Relaxed point defects in La2Zn2SbAsO2 (P2/m)

Each is one defect in a periodic cell, named by the atoms that it adds and removes. Nearby atoms may have rearranged, and its site needn't be the most stable one. Unless it was free, the lattice is the bulk crystal's, which may come from another functional.

One interstitial As atom (As9La16O16Sb8Zn16, charge +3), loosely relaxed in r2SCAN:
65
Lattice="7.2598 -8.3588 0.0053 7.2598 8.3588 0.0053 -2.2786 0 10.9467" pbc="T T T"
O 4.848 -4.186 0.836
O 4.849 0.005 0.837
O 8.462 6.269 0.82
O 8.474 -6.29 0.851
O 8.531 -2.09 0.881
O 12.1 -0.017 0.877
O 8.475 2.11 0.853
O 4.838 4.193 0.872
La 6.04 -6.246 1.433
La 6.06 -2.091 1.444
La 2.443 -0.031 1.42
La 6.04 2.067 1.428
La 9.701 4.209 1.427
La 6.053 6.266 1.394
La 9.685 -4.212 1.459
La 9.687 0.031 1.461
As 3.673 -2.087 3.578
As 3.515 1.965 3.603
As 10.777 2.22 3.608
Sb 7.315 -4.166 3.752
As 10.907 -2.085 3.827
Sb 0.008 0.019 3.76
Sb 7.317 -0.014 3.75
Sb 7.266 4.158 3.767
Zn 11.926 0.263 4.325
Zn 4.659 3.926 4.318
Zn 4.771 -4.143 4.402
Zn 4.773 -0.028 4.401
Zn 1.48 -2.089 4.55
Zn 8.556 2.046 4.733
Zn 1.297 2.135 4.723
Zn 8.542 -2.089 4.792
As 5.879 6.263 5.224
Zn 3.723 -2.092 6.242
Zn 3.641 2.004 6.218
Zn 10.906 2.167 6.223
Zn 7.485 -4.206 6.516
Zn 7.482 0.014 6.516
Zn 10.746 -2.091 6.626
Zn 0.336 0.072 6.584
Zn 7.598 4.091 6.595
Sb 12.23 0.046 7.096
Sb 4.969 4.127 7.091
Sb 4.97 -4.183 7.175
As 1.402 -2.095 7.17
Sb 4.968 0 7.174
As 8.683 2.038 7.305
As 1.421 2.13 7.299
As 8.509 -2.093 7.37
La 2.57 -4.179 9.435
La 2.569 -0.001 9.436
La 6.207 6.268 9.44
La 6.207 -6.261 9.474
La 6.179 -2.086 9.498
La 9.798 0.002 9.469
La 6.206 2.078 9.477
La 2.532 4.175 9.465
O 0.14 -0.026 10.019
O 7.401 4.202 10.025
O 3.78 6.268 10.035
O 3.768 -6.287 10.06
O 7.398 -4.205 10.07
O 3.768 -2.09 10.066
O 7.402 0.027 10.072
O 3.769 2.105 10.056

One interstitial As atom (As9La16O16Sb8Zn16, charge -1), loosely relaxed in r2SCAN:
65
Lattice="7.2598 -8.3588 0.0053 7.2598 8.3588 0.0053 -2.2786 0 10.9467" pbc="T T T"
O 10.817 -2.148 0.116
O 8.46 -6.328 0.921
O 4.548 -4.269 0.933
O 4.593 0.235 0.907
O 8.469 2.019 0.928
O 5.145 4.038 0.926
O 8.492 6.263 0.912
O 12.163 0.207 0.96
As 7.825 -2.8 1.303
La 5.868 6.304 1.428
La 6.041 -6.102 1.463
La 10.084 -4.458 1.468
La 5.19 -1.988 1.516
La 9.827 -0.051 1.516
La 2.236 0.023 1.508
La 6.117 1.987 1.496
La 9.503 4.103 1.513
Sb 7.238 -3.958 3.671
As 10.798 -2.133 3.727
As 10.767 2.105 3.733
As 3.329 -2.077 3.847
Sb 7.214 -0.02 3.836
Sb -0.147 0.081 3.75
As 3.612 1.994 3.755
Sb 7.14 4.216 3.796
Zn 4.613 -4.128 4.412
Zn 11.875 0.012 4.482
Zn 1.301 2.13 4.525
Zn 4.646 4.127 4.508
Zn 4.681 -0.103 4.587
Zn 8.472 2.138 4.697
Zn 1.058 -2.029 4.754
Zn 8.586 -1.994 4.796
Zn 11.046 -2.118 6.297
Zn 3.579 -2.099 6.418
Zn 3.752 1.992 6.377
Zn 10.938 2.096 6.353
Zn 0.218 0.056 6.491
Zn 7.524 4.167 6.534
Zn 7.581 -4.069 6.635
Zn 7.489 0.049 6.567
As 1.404 2.154 7.118
Sb 5.025 -4.134 7.167
Sb 12.222 0.001 7.223
Sb 5.005 4.142 7.213
As 1.304 -2.054 7.286
As 8.767 -2.03 7.316
As 8.662 2.101 7.323
Sb 4.991 -0.125 7.363
La 6.128 -6.272 9.503
La 2.409 -4.16 9.496
La 2.375 0.112 9.453
La 6.16 2.045 9.497
La 2.66 4.236 9.525
La 6.218 6.269 9.513
La 6.78 -2.197 9.609
La 9.797 -0.008 9.573
O 7.631 -4.548 10.028
O 3.743 -6.204 10.088
O 0.004 0.045 10.057
O 7.4 0.123 10.103
O 3.786 2.064 10.07
O 7.276 4.129 10.081
O 3.919 6.338 10.076
O 2.82 -2.005 10.197

One interstitial As atom (As9La16O16Sb8Zn16, charge -3), loosely relaxed in r2SCAN:
65
Lattice="7.2598 -8.3588 0.0053 7.2598 8.3588 0.0053 -2.2786 0 10.9467" pbc="T T T"
As 7.262 -4.166 0.014
O 2.609 2.145 0.417
O 11.409 2.933 0.435
O 7.738 -0.896 0.452
O 8.426 2.174 0.901
O 8.458 6.27 0.912
O 11.962 -0.188 0.989
O 4.839 0.156 0.982
O 5.121 4.126 0.986
La 2.537 -0.041 1.42
La 9.646 0.16 1.431
La 9.644 4.152 1.419
La 5.878 -6.396 1.471
La 9.868 -4.259 1.505
La 6.039 -1.928 1.513
La 6.078 2.065 1.486
La 6.064 6.261 1.504
As 3.613 -2.122 3.642
As 10.84 -2.08 3.622
Sb 7.29 -4.201 3.735
Sb 0.059 0.045 3.732
As 3.602 2.057 3.781
As 10.831 2.109 3.753
Sb 7.281 4.169 3.808
Sb 7.292 0.038 3.89
Zn 11.998 -0.006 4.384
Zn 4.727 4.193 4.425
Zn 4.761 -4.184 4.512
Zn 4.736 -0.04 4.465
Zn 1.318 -2.078 4.604
Zn 8.568 -2.1 4.637
Zn 1.322 2.126 4.719
Zn 8.588 2.12 4.788
Zn 10.923 -2.129 6.215
Zn 3.671 -2.133 6.264
Zn 3.67 2.079 6.368
Zn 10.939 2.091 6.369
Zn 7.491 -4.184 6.494
Zn 0.259 0.032 6.515
Zn 7.505 0.003 6.627
Zn 7.522 4.163 6.558
Sb 12.221 -0.049 7.11
As 1.394 -2.066 7.206
As 8.681 -2.114 7.246
Sb 4.971 4.182 7.178
Sb 4.96 -4.167 7.266
Sb 4.919 -0.047 7.25
As 1.381 2.109 7.354
As 8.667 2.078 7.382
La 6.196 -6.44 9.478
La 2.376 -4.105 9.489
La 6.368 -1.963 9.512
La 6.176 2.085 9.479
La 6.181 6.289 9.499
La 9.863 -0.169 9.565
La 2.456 0.025 9.561
La 2.611 4.213 9.562
O 0.157 -0.147 9.98
O 7.551 0.182 10.014
O 7.112 4.215 9.998
O 3.783 2.089 10.069
O 3.83 6.174 10.086
O 4.465 -7.428 10.506
O 8.102 -2.923 10.565
O 2.28 -2.181 10.636

One interstitial As atom (As9La16O16Sb8Zn16, charge +2, atomic moments summing to 0.5 μB), relaxed in r2SCAN:
65
Lattice="7.2598 -8.3588 0.0053 7.2598 8.3588 0.0053 -2.2786 0 10.9467" pbc="T T T"
O 8.466 -6.291 0.847
O 4.841 -4.173 0.845
O 4.839 -0.009 0.845
O 8.456 6.267 0.826
O 8.5 -2.09 0.872
O 12.101 -0.002 0.859
O 8.466 2.111 0.851
O 4.839 4.179 0.854
La 6.017 -6.248 1.425
La 2.435 -0.03 1.413
La 6.014 2.065 1.423
La 9.696 4.205 1.419
La 6.037 6.268 1.404
La 9.683 -4.203 1.461
La 6.062 -2.091 1.454
La 9.684 0.023 1.461
As 3.646 -2.09 3.604
As 3.51 1.988 3.625
As 10.777 2.197 3.627
As 10.797 -2.087 3.717
Sb 0.04 0.1 3.745
Sb 7.291 4.071 3.744
Sb 7.279 -4.188 3.764
Sb 7.282 0.009 3.765
Zn 4.737 -4.156 4.429
Zn 4.739 -0.016 4.422
Zn 11.876 0.218 4.405
Zn 4.61 3.968 4.399
Zn 1.493 -2.09 4.658
Zn 8.495 -2.09 4.749
As 6.059 6.263 4.665
Zn 8.602 1.997 4.793
Zn 1.34 2.183 4.787
Zn 3.736 -2.093 6.291
Zn 3.668 2.031 6.305
Zn 10.932 2.142 6.309
Zn 7.514 -4.187 6.549
Zn 10.856 -2.091 6.455
Zn 0.29 0.034 6.597
Zn 7.514 0.001 6.551
Zn 7.549 4.137 6.604
Sb 12.23 0.035 7.14
Sb 4.967 4.142 7.138
Sb 4.992 -4.176 7.184
As 1.426 -2.092 7.237
Sb 4.99 -0.008 7.181
As 8.597 -2.092 7.329
As 1.41 2.106 7.318
As 8.671 2.069 7.324
La 2.567 -4.168 9.438
La 2.571 -0.012 9.436
La 9.812 0.002 9.447
La 2.544 4.175 9.444
La 6.19 6.27 9.429
La 6.194 -6.269 9.469
La 6.2 -2.085 9.488
La 6.191 2.085 9.473
O 0.141 -0.025 10.022
O 7.397 4.201 10.027
O 3.764 6.266 10.025
O 3.759 -6.262 10.062
O 7.396 -4.192 10.069
O 3.775 -2.091 10.077
O 7.404 0.014 10.07
O 3.759 2.08 10.063

One interstitial Sb atom (As8La16O16Sb9Zn16, charge +1), loosely relaxed in r2SCAN:
65
Lattice="7.2598 -8.3588 0.0053 7.2598 8.3588 0.0053 -2.2786 0 10.9467" pbc="T T T"
O 8.463 -6.272 0.864
O 4.835 -4.171 0.878
O 8.482 -2.091 0.868
O 4.839 -0.009 0.877
O 12.064 -0.008 0.867
O 8.462 2.088 0.864
O 4.802 4.183 0.86
O 8.473 6.267 0.857
La 6.01 -6.267 1.432
La 2.441 -0.014 1.442
La 6.011 2.086 1.435
La 9.697 4.187 1.45
La 9.667 -4.18 1.477
La 6.079 -2.092 1.477
La 9.671 -0.006 1.476
La 6.018 6.266 1.467
As 3.527 2.034 3.629
As 10.791 2.139 3.634
As 3.703 -2.092 3.668
As 10.68 -2.096 3.659
Sb 0.029 0.138 3.651
Sb 7.281 4.042 3.661
Sb 7.237 -4.218 3.757
Sb 7.24 0.036 3.757
Zn 11.868 0.063 4.272
Zn 4.615 4.107 4.266
Zn 4.731 -4.216 4.453
Zn 1.542 -2.086 4.535
Zn 4.731 0.036 4.451
Zn 8.434 -2.091 4.654
Zn 8.577 2.045 4.738
Zn 1.319 2.136 4.733
Sb 6.334 6.273 5.225
Zn 3.668 2.04 6.242
Zn 10.929 2.135 6.245
Zn 3.692 -2.092 6.358
Zn 10.783 -2.09 6.375
Zn 7.488 -4.183 6.511
Zn 7.488 -0.003 6.512
Zn 0.379 -0.009 6.778
Zn 7.63 4.178 6.793
Sb 12.231 0.039 7.132
Sb 4.965 4.14 7.125
Sb 4.974 -4.193 7.196
Sb 4.976 0.01 7.196
As 8.568 -2.092 7.3
As 8.681 2.047 7.298
As 1.421 2.128 7.293
As 1.524 -2.093 7.579
La 6.195 -6.263 9.492
La 2.579 -4.166 9.49
La 6.198 -2.094 9.483
La 2.577 -0.016 9.49
La 9.797 -0.02 9.475
La 6.195 2.082 9.491
La 2.539 4.198 9.469
La 6.214 6.27 9.497
O 3.768 -6.314 10.07
O 7.397 -4.188 10.067
O 3.854 -2.092 10.128
O 0.126 0.03 10.058
O 7.394 0.004 10.066
O 3.769 2.128 10.071
O 7.387 4.147 10.064
O 3.765 6.269 10.08

One interstitial Sb atom (As8La16O16Sb9Zn16, charge +3), loosely relaxed in r2SCAN:
65
Lattice="7.2598 -8.3588 0.0053 7.2598 8.3588 0.0053 -2.2786 0 10.9467" pbc="T T T"
O 8.477 -6.285 0.871
O 4.847 -4.191 0.854
O 8.503 -2.092 0.888
O 4.847 0.007 0.853
O 12.101 -0.027 0.915
O 8.478 2.1 0.871
O 4.84 4.204 0.91
O 8.463 6.266 0.862
La 6.04 -6.249 1.449
La 2.454 -0.021 1.439
La 6.038 2.066 1.447
La 9.711 4.193 1.442
La 9.677 -4.199 1.497
La 6.069 -2.093 1.451
La 9.68 0.013 1.497
La 6.059 6.268 1.46
As 3.73 -2.092 3.568
As 3.541 1.991 3.613
As 10.802 2.19 3.616
Sb 7.295 -4.167 3.759
As 10.867 -2.089 3.819
Sb 7.294 -0.014 3.758
Sb 0.056 0.077 3.771
Sb 7.316 4.095 3.769
Zn 11.932 0.198 4.293
Zn 4.671 3.986 4.287
Zn 4.774 -4.173 4.422
Zn 1.527 -2.091 4.403
Zn 4.773 -0.004 4.42
Zn 8.591 2 4.736
Zn 1.331 2.18 4.731
Zn 8.524 -2.089 4.756
Sb 6.1 6.268 5.458
Zn 3.723 -2.092 6.199
Zn 3.64 1.996 6.202
Zn 10.903 2.179 6.205
Zn 7.468 -4.181 6.516
Zn 7.468 -0.004 6.515
Zn 10.714 -2.086 6.57
Zn 0.316 0.168 6.643
Zn 7.572 3.997 6.646
As 1.379 -2.095 7.126
Sb 4.95 -4.175 7.184
Sb 4.951 -0.008 7.183
Sb 12.189 0.081 7.168
Sb 4.923 4.1 7.162
As 8.692 1.995 7.326
As 1.432 2.176 7.319
As 8.504 -2.091 7.376
La 6.203 -6.249 9.502
La 2.561 -4.194 9.458
La 6.171 -2.091 9.505
La 2.563 0.012 9.457
La 9.789 -0.014 9.512
La 6.201 2.064 9.502
La 2.524 4.19 9.508
La 6.186 6.267 9.492
O 0.14 -0.027 10.037
O 7.398 4.201 10.041
O 3.762 -6.284 10.081
O 7.394 -4.192 10.102
O 3.743 -2.091 10.068
O 7.396 0.008 10.101
O 3.763 2.101 10.081
O 3.777 6.266 10.089

One interstitial Sb atom (As8La16O16Sb9Zn16, charge -1), loosely relaxed in r2SCAN:
65
Lattice="7.2598 -8.3588 0.0053 7.2598 8.3588 0.0053 -2.2786 0 10.9467" pbc="T T T"
O 8.468 -6.311 0.945
O 4.565 0.289 0.927
O 8.482 1.987 0.924
O 5.177 4.04 0.943
O 8.541 6.268 0.934
O 4.497 -4.312 0.966
O 12.165 0.205 0.971
Sb 7.755 -2.783 1.162
La 5.893 6.309 1.424
La 6.027 -6.101 1.491
La 10.134 -4.489 1.463
La 2.2 0.049 1.529
La 9.838 -0.025 1.479
La 6.14 1.971 1.5
La 9.478 4.081 1.525
La 5.007 -1.96 1.55
Sb 7.171 -4.002 3.739
As 10.794 -2.151 3.658
As 10.723 2.089 3.746
Sb 7.201 -0.044 3.838
Sb -0.17 0.072 3.756
As 3.606 1.985 3.788
Sb 7.125 4.207 3.796
As 3.27 -2.082 3.904
Zn 4.557 -4.14 4.439
Zn 11.853 0.005 4.474
Zn 1.279 2.125 4.532
Zn 4.639 4.125 4.51
Zn 4.672 -0.116 4.597
Zn 8.593 -2.02 4.735
Zn 8.432 2.12 4.719
Zn 1.005 -2.034 4.784
Zn 11.107 -2.114 6.226
Zn 3.58 -2.098 6.439
Zn 3.766 2.004 6.412
Zn 10.945 2.093 6.359
Zn 0.229 0.059 6.494
Zn 7.546 4.167 6.522
Zn 7.512 0.037 6.562
Zn 7.602 -4.074 6.651
As 1.415 2.152 7.122
Sb 5.035 -4.129 7.173
As 8.848 -2.033 7.248
Sb 12.242 0.001 7.212
Sb 5.031 4.159 7.208
As 1.308 -2.052 7.291
As 8.675 2.101 7.331
Sb 5.001 -0.13 7.37
La 6.125 -6.232 9.519
La 2.389 -4.167 9.53
La 6.897 -2.161 9.485
La 2.34 0.148 9.469
La 6.172 2.033 9.477
La 2.722 4.249 9.534
La 6.288 6.279 9.528
La 9.861 -0.015 9.576
O 7.724 -4.599 10.043
O 3.742 -6.208 10.112
O -0.022 0.092 10.066
O 7.455 0.14 10.071
O 3.805 2.059 10.074
O 7.256 4.096 10.086
O 4.005 6.349 10.083
O 2.464 -1.996 10.267
O 8.661 -2.141 10.908

One interstitial Sb atom (As8La16O16Sb9Zn16, charge -3), loosely relaxed in r2SCAN:
65
Lattice="7.2598 -8.3588 0.0053 7.2598 8.3588 0.0053 -2.2786 0 10.9467" pbc="T T T"
Sb 7.445 3.347 0.064
O 8.496 -2.024 0.932
O 12.067 -0.05 0.938
O 8.457 -6.275 0.956
O 5.262 -4.185 0.975
O 4.712 -0.235 1.009
O 4.457 4.412 1.018
O 8.273 6.525 0.964
La 6.048 -6.323 1.445
La 10.025 4.308 1.358
La 9.523 -4.142 1.534
La 6.086 -2.079 1.49
La 9.786 -0.065 1.46
La 2.286 -0.046 1.519
La 6 6.172 1.485
La 5.308 2.033 1.604
As 10.865 2.106 3.536
As 3.546 -2.06 3.709
As 10.77 -2.076 3.718
Sb 7.202 0.054 3.683
Sb 7.241 4.153 3.727
Sb 7.182 -4.174 3.839
Sb -0.08 -0.015 3.795
As 3.396 2.116 3.846
Zn 4.659 -4.143 4.443
Zn 11.916 -0.008 4.42
Zn 4.659 0.042 4.463
Zn 8.597 2.1 4.459
Zn 4.71 4.194 4.529
Zn 1.238 -2.109 4.663
Zn 8.489 -2.06 4.667
Zn 1.13 2.076 4.791
Zn 11.109 2.043 6.119
Zn 3.668 -2.151 6.31
Zn 10.944 -2.131 6.335
Zn 7.516 -0.054 6.424
Zn 3.64 2.07 6.436
Zn 7.509 4.132 6.426
Zn 0.266 -0.075 6.537
Zn 7.536 -4.19 6.565
As 8.842 2.038 7.015
Sb 4.992 -4.235 7.187
As 1.394 -2.163 7.243
Sb 4.941 -0.041 7.217
Sb 12.259 -0.036 7.185
Sb 4.974 4.131 7.248
As 8.661 -2.099 7.281
As 1.365 2.033 7.308
La 6.811 1.875 9.071
La 6.303 -6.286 9.538
La 2.618 -4.213 9.541
La 6.155 -2.096 9.474
La 9.884 0.03 9.519
La 2.269 -0.209 9.601
La 2.385 4.112 9.567
La 6.122 6.261 9.575
O 3.972 -6.407 10.073
O 7.207 -4.105 10.082
O 3.883 -2.063 10.086
O 7.444 -0.175 10.067
O -0.06 -0.038 10.067
O 3.636 6.368 10.081
O 0.972 -2.783 10.463
O 1.99 2.011 10.511
O 8.39 2.563 10.558

One interstitial Sb atom (As8La16O16Sb9Zn16, charge +2, atomic moments summing to 0.5 μB), loosely relaxed in r2SCAN:
65
Lattice="7.2598 -8.3588 0.0053 7.2598 8.3588 0.0053 -2.2786 0 10.9467" pbc="T T T"
O 8.469 -6.283 0.864
O 4.839 -4.181 0.852
O 8.477 -2.092 0.862
O 4.839 -0.001 0.852
O 12.093 -0.016 0.897
O 8.47 2.1 0.864
O 4.835 4.193 0.89
O 8.47 6.266 0.852
La 6.031 -6.257 1.444
La 2.447 -0.007 1.446
La 6.031 2.074 1.442
La 9.675 -4.182 1.49
La 6.078 -2.092 1.469
La 9.674 -0.004 1.49
La 9.705 4.18 1.45
La 6.046 6.269 1.468
As 3.711 -2.093 3.614
As 3.545 2.023 3.629
As 10.806 2.155 3.633
As 10.726 -2.092 3.685
Sb 7.263 -4.197 3.758
Sb 7.262 0.017 3.758
Sb 0.054 0.087 3.766
Sb 7.31 4.09 3.768
Zn 11.887 0.098 4.275
Zn 4.63 4.082 4.269
Zn 4.753 -4.191 4.437
Zn 1.506 -2.09 4.432
Zn 4.752 0.011 4.436
Zn 8.462 -2.089 4.705
Zn 8.591 2.013 4.744
Zn 1.333 2.171 4.74
Sb 6.164 6.27 5.418
Zn 3.659 2.011 6.221
Zn 10.919 2.157 6.225
Zn 3.73 -2.093 6.252
Zn 7.478 -4.184 6.518
Zn 10.736 -2.091 6.461
Zn 7.477 0 6.517
Zn 0.349 0.09 6.704
Zn 7.608 4.085 6.709
Sb 4.966 -4.19 7.191
Sb 4.967 0.001 7.191
Sb 12.199 0.066 7.165
Sb 4.937 4.11 7.157
As 1.492 -2.092 7.323
As 8.534 -2.09 7.34
As 8.691 2.017 7.318
As 1.433 2.158 7.312
La 6.205 -6.262 9.495
La 2.57 -4.181 9.452
La 6.175 -2.091 9.482
La 2.574 0.001 9.451
La 9.798 -0.011 9.496
La 6.204 2.074 9.495
La 2.533 4.188 9.491
La 6.189 6.268 9.477
O 0.142 -0.008 10.047
O 3.771 -6.295 10.079
O 7.398 -4.188 10.086
O 3.79 -2.093 10.095
O 7.402 0.003 10.087
O 3.772 2.113 10.078
O 7.399 4.181 10.051
O 3.769 6.266 10.092

One interstitial Sb atom (As8La16O16Sb9Zn16, charge -2, atomic moments summing to 0.6 μB), loosely relaxed in r2SCAN:
65
Lattice="7.2598 -8.3588 0.0053 7.2598 8.3588 0.0053 -2.2786 0 10.9467" pbc="T T T"
Sb 7.458 3.357 0.18
O 8.503 -2.009 0.932
O 12.061 -0.043 0.935
O 8.457 -6.271 0.957
O 5.277 -4.168 0.964
O 4.693 -0.248 0.989
O 4.45 4.409 1.014
O 8.261 6.521 0.971
La 6.047 -6.316 1.442
La 10.091 4.345 1.354
La 9.507 -4.132 1.535
La 6.105 -2.061 1.486
La 2.264 -0.044 1.519
La 9.783 -0.046 1.46
La 5.968 6.201 1.482
La 5.245 1.996 1.588
As 10.846 2.126 3.561
As 10.768 -2.065 3.737
As 3.569 -2.044 3.694
Sb 7.2 0.089 3.694
Sb 7.22 4.149 3.678
Sb 7.173 -4.163 3.844
Sb -0.093 -0.007 3.787
As 3.381 2.122 3.863
Zn 11.911 0.007 4.445
Zn 4.656 -4.135 4.46
Zn 4.662 0.053 4.47
Zn 8.596 2.116 4.523
Zn 4.675 4.197 4.465
Zn 1.273 -2.089 4.603
Zn 8.481 -2.048 4.669
Zn 1.114 2.087 4.796
Zn 11.12 2.04 6.148
Zn 3.701 -2.162 6.299
Zn 10.957 -2.145 6.359
Zn 7.512 -0.066 6.428
Zn 3.624 2.041 6.447
Zn 7.558 4.076 6.438
Zn 0.269 -0.096 6.518
Zn 7.549 -4.206 6.562
As 8.844 2.013 7.052
Sb 5.011 -4.24 7.191
As 1.406 -2.201 7.167
Sb 4.95 -0.048 7.225
Sb 12.269 -0.048 7.194
Sb 5.024 4.093 7.214
As 8.668 -2.113 7.278
As 1.358 2.01 7.309
La 6.8 1.895 9.104
La 6.298 -6.284 9.539
La 2.637 -4.215 9.528
La 6.158 -2.091 9.475
La 9.878 0.027 9.515
La 2.252 -0.242 9.582
La 2.365 4.12 9.579
La 6.113 6.265 9.587
O 3.964 -6.405 10.07
O 7.213 -4.102 10.083
O 3.883 -2.064 10.079
O 7.437 -0.153 10.063
O -0.071 -0.042 10.066
O 3.631 6.357 10.079
O 0.97 -2.786 10.424
O 2.014 1.998 10.479
O 8.383 2.579 10.571

One interstitial La atom (As8La17O16Sb8Zn16, charge +3), loosely relaxed in r2SCAN:
65
Lattice="7.2598 -8.3588 0.0053 7.2598 8.3588 0.0053 -2.2786 0 10.9467" pbc="T T T"
O 8.48 -6.268 0.836
O 4.844 -4.186 0.826
O 4.843 0.002 0.826
O 8.48 2.085 0.836
O 8.455 6.267 0.848
O 8.49 -2.092 0.853
O 12.105 -0.026 0.892
O 4.846 4.204 0.887
La 6.048 -6.241 1.43
La 6.063 -2.092 1.425
La 2.457 -0.004 1.408
La 6.048 2.057 1.427
La 9.717 4.18 1.413
La 6.045 6.268 1.417
La 9.679 -4.18 1.468
La 9.678 -0.003 1.467
As 3.761 -2.093 3.542
As 3.554 1.983 3.59
As 10.813 2.196 3.595
Sb 7.292 -4.162 3.74
Sb 7.291 -0.021 3.739
Sb 0.088 0.113 3.731
Sb 7.347 4.06 3.733
As 10.852 -2.089 3.785
Zn 1.571 -2.089 4.325
Zn 11.918 0.223 4.257
Zn 4.657 3.961 4.25
Zn 4.78 -4.174 4.413
Zn 4.78 -0.005 4.41
Zn 8.529 -2.089 4.715
Zn 8.611 1.979 4.696
Zn 1.353 2.199 4.691
La 6.114 6.27 5.449
Zn 3.723 -2.091 6.194
Zn 3.627 1.978 6.205
Zn 10.887 2.198 6.209
Zn 7.457 -4.177 6.496
Zn 7.459 -0.006 6.494
Zn 10.672 -2.091 6.598
Zn 0.321 0.218 6.642
Zn 7.577 3.955 6.643
As 1.39 -2.092 7.107
Sb 4.948 -4.164 7.169
Sb 4.949 -0.014 7.167
Sb 12.152 0.113 7.164
Sb 4.889 4.065 7.164
As 8.688 1.984 7.311
As 1.43 2.195 7.306
As 8.476 -2.09 7.363
La 2.559 -4.179 9.433
La 2.559 -0.001 9.433
La 6.191 -6.241 9.474
La 6.176 -2.089 9.475
La 9.782 -0.002 9.493
La 6.191 2.059 9.474
La 2.518 4.181 9.489
La 6.187 6.268 9.481
O 3.748 -2.09 10.045
O 0.133 -0.029 10.011
O 7.392 4.205 10.015
O 3.756 -6.266 10.067
O 7.394 -4.185 10.074
O 7.396 0.005 10.073
O 3.757 2.086 10.064
O 3.781 6.268 10.051

One interstitial La atom (As8La17O16Sb8Zn16, charge +2, atomic moments summing to 0.5 μB), loosely relaxed in r2SCAN:
65
Lattice="7.2598 -8.3588 0.0053 7.2598 8.3588 0.0053 -2.2786 0 10.9467" pbc="T T T"
O 8.483 -6.254 0.837
O 4.838 -4.173 0.822
O 4.84 -0.008 0.822
O 8.487 2.07 0.842
O 8.451 6.269 0.847
O 8.483 -2.091 0.862
O 12.107 -0.013 0.888
O 4.845 4.192 0.887
La 6.048 -6.229 1.427
La 6.052 -2.091 1.421
La 2.454 0 1.405
La 6.05 2.047 1.428
La 9.711 4.175 1.414
La 6.054 6.268 1.423
La 9.687 -4.173 1.478
La 9.689 -0.012 1.477
As 3.728 -2.096 3.547
As 3.544 1.974 3.591
As 10.809 2.193 3.597
Sb 7.281 -4.15 3.743
Sb 7.283 -0.038 3.741
Sb 0.077 0.149 3.715
Sb 7.323 4.033 3.727
As 10.858 -2.106 3.768
Zn 1.51 -2.082 4.294
Zn 11.931 0.229 4.279
Zn 4.654 3.941 4.269
Zn 4.762 -4.169 4.41
Zn 4.764 -0.017 4.406
Zn 8.548 -2.093 4.715
Zn 8.6 1.972 4.683
Zn 1.343 2.208 4.687
La 6.112 6.27 5.449
Zn 3.691 -2.087 6.198
Zn 3.638 1.963 6.21
Zn 10.901 2.208 6.218
Zn 7.473 -4.168 6.496
Zn 7.476 -0.01 6.493
Zn 10.729 -2.098 6.624
Zn 0.322 0.234 6.626
Zn 7.564 3.952 6.625
As 1.375 -2.077 7.124
Sb 4.958 -4.143 7.163
Sb 4.962 -0.032 7.161
Sb 12.177 0.142 7.178
Sb 4.902 4.029 7.178
As 8.691 1.989 7.303
As 1.437 2.2 7.304
As 8.508 -2.087 7.357
La 2.549 -4.169 9.424
La 2.552 -0.009 9.423
La 6.189 -6.231 9.472
La 6.186 -2.088 9.483
La 9.79 0.003 9.493
La 6.192 2.05 9.476
La 2.525 4.176 9.492
La 6.183 6.268 9.477
O 3.755 -2.091 10.042
O 0.135 -0.017 10.011
O 7.392 4.193 10.02
O 3.752 -6.251 10.06
O 7.398 -4.175 10.078
O 7.403 -0.007 10.078
O 3.755 2.072 10.062
O 3.788 6.267 10.054

One interstitial Zn atom (As8La16O16Sb8Zn17, charge +2), loosely relaxed in r2SCAN:
65
Lattice="7.2598 -8.3588 0.0053 7.2598 8.3588 0.0053 -2.2786 0 10.9467" pbc="T T T"
O 8.43 -6.234 0.817
O 4.806 -4.127 0.823
O 8.434 -2.037 0.825
O 12.063 0.021 0.825
O 4.8 0.054 0.847
O 8.437 2.119 0.832
O 4.793 4.202 0.843
O 8.433 6.291 0.828
La 6.011 -6.229 1.419
La 9.627 -4.141 1.446
La 5.991 -2.05 1.416
La 2.368 0.032 1.428
La 9.656 0.041 1.441
La 5.991 2.132 1.423
La 9.658 4.211 1.429
La 5.995 6.311 1.417
As 3.497 -2.07 3.593
As 10.762 -2.015 3.599
As 3.491 2.126 3.629
As 10.861 2.132 3.591
Sb 7.198 -4.114 3.715
Sb -0.055 0.036 3.71
Sb 7.198 4.231 3.748
Sb 7.199 0.058 3.763
Zn 4.6 0.005 4.297
Zn 4.601 4.258 4.284
Zn 4.673 -4.122 4.385
Zn 11.941 0.036 4.392
Zn 8.645 2.157 4.498
Zn 1.191 2.144 4.6
Zn 8.509 -2.059 4.658
Zn 1.246 -2.015 4.651
Zn 6.236 2.102 5.649
Zn 3.659 -2.09 6.18
Zn 10.93 -2.045 6.176
Zn 3.537 2.097 6.238
Zn 10.948 2.103 6.23
Zn 7.48 -4.165 6.481
Zn 0.22 0.032 6.479
Zn 7.556 -0.088 6.582
Zn 7.568 4.312 6.562
Sb 4.946 -4.146 7.146
Sb 4.949 0.022 7.134
Sb 4.96 4.191 7.115
Sb 12.209 0.007 7.155
As 8.635 2.116 7.201
As 8.684 -2.12 7.266
As 1.416 -2.01 7.262
As 1.342 2.114 7.253
La 6.152 -6.239 9.436
La 2.529 -4.132 9.425
La 6.172 -2.06 9.446
La 2.508 0.048 9.444
La 9.801 0.023 9.427
La 2.508 4.196 9.44
La 6.165 2.115 9.466
La 6.174 6.308 9.455
O 3.714 -6.231 10.037
O 7.353 -4.136 10.044
O 3.736 -2.038 10.039
O 0.102 0.028 10.03
O 7.377 0.048 10.03
O 3.732 2.128 10.049
O 7.366 4.197 10.023
O 3.736 6.28 10.039
